Relaxed surfaces of Cd2HgF6 (P-6)

Miller indices refer to the conventional cell with roughly a = 6.0 Å, c = 3.5 Å. A slab's termination, or an adsorbate's site, needn't be the most stable one. Unless it was free, the lattice is the bulk crystal's, which may come from another functional.

A (10-10) slab (6 Cd, 18 F and 3 Hg atoms), relaxed in r2SCAN+rVV10 with the first 9 atoms held:
27
Lattice="3.4402 0 0 0 6.0035 0 0 0 28.9889" pbc="T T F"
F 0 4.699 12.389
Cd 1.72 3.002 12.71
F 1.72 0.755 13.1
F 0 2.431 14.34
Cd 0 0 14.443
F 1.72 4.463 14.46
F 1.72 0.785 15.769
Hg 1.72 3.002 16.176
F 0 4.877 16.6
F 0 0.63 6.657
Cd 1.72 5.841 7.594
F 1.72 3.683 7.825
F 1.72 1.473 9.168
Cd 0 3.017 9.213
F 0 5.393 9.269
F 1.72 3.754 10.579
Hg 1.72 0.005 10.978
F 0 1.832 11.367
F 0 1.683 17.589
Cd 1.72 0.003 17.905
F 1.72 3.746 18.307
F 0 5.375 19.496
F 1.72 1.492 19.665
Cd 0 2.986 19.664
F 1.72 3.707 21.093
Hg 1.72 5.855 21.325
F 0 1.058 21.995

A (10-11) slab (16 Cd, 48 F and 8 Hg atoms), relaxed in r2SCAN+rVV10 with the first 28 atoms held:
72
Lattice="6.9193 0 0 1.7104 10.8183 0 0 0 25.856" pbc="T T F"
Hg 1.672 4.136 11.006
Hg 5.986 9.546 11.006
F 4.154 4.698 11.427
F 8.469 10.107 11.427
Cd 5.131 2.471 11.484
Cd 2.527 7.88 11.484
Cd 1.672 0.805 11.962
Cd 5.986 6.214 11.962
F 6.668 4.049 12.177
F 4.063 9.458 12.177
F 4 0.675 12.674
F 1.395 6.085 12.674
F 6.642 1.488 12.928
F 4.037 6.897 12.928
F 2.032 2.862 13.22
F 6.346 8.271 13.22
F 4.65 3.11 13.65
F 2.045 8.52 13.65
Hg 3.382 4.96 13.875
Hg 7.697 10.369 13.875
F 1.549 0.112 14.296
F 5.864 5.522 14.296
Cd 6.842 3.294 14.353
Cd 4.237 8.703 14.353
Cd 3.382 1.628 14.831
Cd 7.697 7.038 14.831
F 1.459 4.872 15.046
F 5.774 10.281 15.046
F 4.861 10.494 7.081
F 5.676 1.41 7.681
F 5.814 6.718 7.721
F 3.116 6.854 7.651
F 1.139 4.827 7.776
Hg 4.424 8.625 7.914
F 1.377 1.559 7.966
Hg 6.713 3.281 8.006
Cd 3.479 1.349 8.489
F 4.382 3.48 8.634
Cd 7.791 7.017 8.593
F 6.636 9.218 8.778
Cd 0.028 0.091 9.135
Cd 4.359 5.606 9.092
F 2.298 8.777 9.131
F 6.476 5.205 9.89
F 3.987 10.718 9.897
F 2.331 6.015 10.04
F 4.962 0.749 10.082
F 4.606 7.494 10.342
F 7.176 2.154 10.366
F 2.953 2.349 10.684
F 7.306 7.637 10.788
F 5.711 1.644 15.59
F 3.129 6.939 15.57
F 5.752 7.758 15.754
F 1.518 2.383 15.918
F 8.027 9.189 15.926
F 3.849 3.911 16.05
F 3.68 9.502 16.564
Hg 0.737 0.384 16.901
Hg 5.163 5.952 16.958
F 6.405 4.094 17.124
F 7.673 6.482 17.119
Cd 1.785 4.33 17.242
F 3.619 0.701 17.255
Cd 6.132 9.451 17.26
Cd 4.811 2.521 17.638
Cd 2.526 7.868 17.643
F 3.209 5.823 18.128
F 4.836 7.916 18.237
F 6.613 1.544 18.307
F 8.03 9.301 18.45
F 2.979 3.114 18.554

A (10-12) slab (14 Cd, 42 F and 7 Hg atoms), relaxed in r2SCAN+rVV10 with the first 26 atoms held:
63
Lattice="6.0035 0 0 0 10.9527 0 0 0 26.4619" pbc="T T F"
F 1.54 1.604 11.107
Cd 3.002 7.097 11.101
F 0.571 7.195 11.069
F 5.218 0.362 11.518
Hg 3.002 10.928 11.646
F 4.128 5.05 11.779
F 1.304 4.111 12.089
Cd 0 9.283 12.19
F 2.247 8.912 12.312
Cd 0 2.161 12.734
F 3.573 2.259 12.702
F 4.542 7.621 12.74
F 2.216 6.379 13.151
Hg 0 5.992 13.279
F 1.127 0.114 13.412
F 4.306 10.128 13.722
Cd 3.002 4.347 13.823
F 5.248 3.976 13.946
F 0.571 8.275 14.335
F 1.54 2.685 14.373
Cd 3.002 8.178 14.367
F 5.218 1.443 14.784
Hg 3.002 1.056 14.912
F 4.128 6.13 15.045
F 1.304 5.192 15.355
Cd 0 10.363 15.456
F 3.656 8.067 6.963
F 0.715 6.376 7.749
Cd 2.891 6.141 7.902
F 5.849 10.179 8.025
Hg 3.455 9.769 8.188
F 3.936 4.268 8.314
F 1.165 2.862 8.887
F 3.639 0.664 9.115
F 2.304 7.995 9.142
Cd 0.125 8.198 9.078
F 4.547 6.623 9.392
Cd 0.052 0.972 9.455
Hg 5.877 4.728 9.506
F 2.055 5.34 9.877
F 1.196 10.088 10.235
F 4.441 9.078 10.425
F 5.004 2.769 10.452
Cd 2.869 3.362 10.536
F 2.222 9.97 15.593
F 3.602 3.299 15.969
F 4.532 8.732 15.993
Cd 0.03 3.272 16.142
F 2.043 7.423 16.515
F 1.087 1.238 16.724
Hg 5.893 7.051 16.667
F 4.221 0.231 16.858
Cd 3.067 5.41 16.962
F 5.245 5.009 17.289
Cd 3.009 9.206 17.671
F 0.72 9.465 17.706
F 1.713 3.933 17.812
F 4.023 7.198 18.094
Hg 2.921 2.032 18.159
F 5.039 2.412 18.247
Cd 5.785 0.324 18.599
F 4.022 10.243 19.269
F 1.574 1.034 19.495

A (11-20) slab (8 Cd, 24 F and 4 Hg atoms), relaxed in r2SCAN+rVV10 with the first 15 atoms held:
36
Lattice="3.4402 0 0 0 10.3984 0 0 0 26.1509" pbc="T T F"
F 1.72 1.325 10.868
F 1.72 9.056 10.898
Cd 0 0 11.653
Cd 1.72 3.466 11.653
Hg 1.72 6.932 11.653
F 0 5.097 12.224
F 0 2.157 12.78
F 0 8.345 12.957
F 1.72 0.017 13.194
F 1.72 3.856 13.9
F 1.72 6.525 13.869
Hg 1.72 1.733 14.655
Cd 0 5.199 14.655
Cd 1.72 8.665 14.655
F 0 10.296 15.226
F 1.72 0.061 7.307
F 1.72 3.879 7.833
F 1.72 6.68 7.796
Hg 1.72 1.77 8.585
Cd 0 5.286 8.604
Cd 1.72 8.72 8.686
F 0 10.221 9.275
F 0 7.376 9.755
F 0 3.134 9.883
F 1.72 5.225 10.173
F 0 7.445 15.733
F 0 3.095 15.892
F 1.72 5.212 16.242
F 1.72 1.298 16.861
F 1.72 9.144 17.108
Cd 0 0.049 17.555
Cd 1.72 3.386 17.752
Hg 1.72 6.82 17.761
F 0 4.826 18.303
F 0 2.039 18.644
F 0 7.841 18.752
